Relaxed crystal structures

MgAl2Ge2 (P-3m1), relaxed in r2SCAN:
{"group": "P-3m1", "cell": {"a": 4.094, "c": 6.768}, "sites": [["Mg", "1a", 0, 0, 0], ["Al", "2d", "1/3", "2/3", 0.6319], ["Ge", "2d", "1/3", "2/3", 0.2429]]}

MgB2C2 (Imm2), relaxed in r2SCAN:
{"group": "Imm2", "cell": {"a": 2.763, "b": 7.297, "c": 4.662}, "sites": [["Mg", "2a", 0, 0, 0], ["B", "4d", 0, 0.2369, 0.3598], ["C", "4d", 0, 0.2662, 0.6923]]}

MgB2C2 (Pmma), relaxed in r2SCAN:
{"group": "Pmma", "cell": {"a": 7.175, "b": 2.769, "c": 4.71}, "sites": [["Mg", "2a", 0, 0, 0], ["B", "2e", 0.25, 0, 0.3549], ["C", "2e", 0.25, 0, 0.6809], ["B", "2f", 0.25, 0.5, 0.8349], ["C", "2f", 0.25, 0.5, 0.1796]]}

ScMgAlC2 (P3m1), relaxed in r2SCAN:
{"group": "P3m1", "cell": {"a": 3.425, "c": 6.315}, "sites": [["Sc", "1a", 0, 0, 0], ["C", "1b", "1/3", "2/3", 0.1755], ["Al", "1b", "1/3", "2/3", 0.6526], ["C", "1c", "2/3", "1/3", 0.7018], ["Mg", "1c", "2/3", "1/3", 0.3301]]}
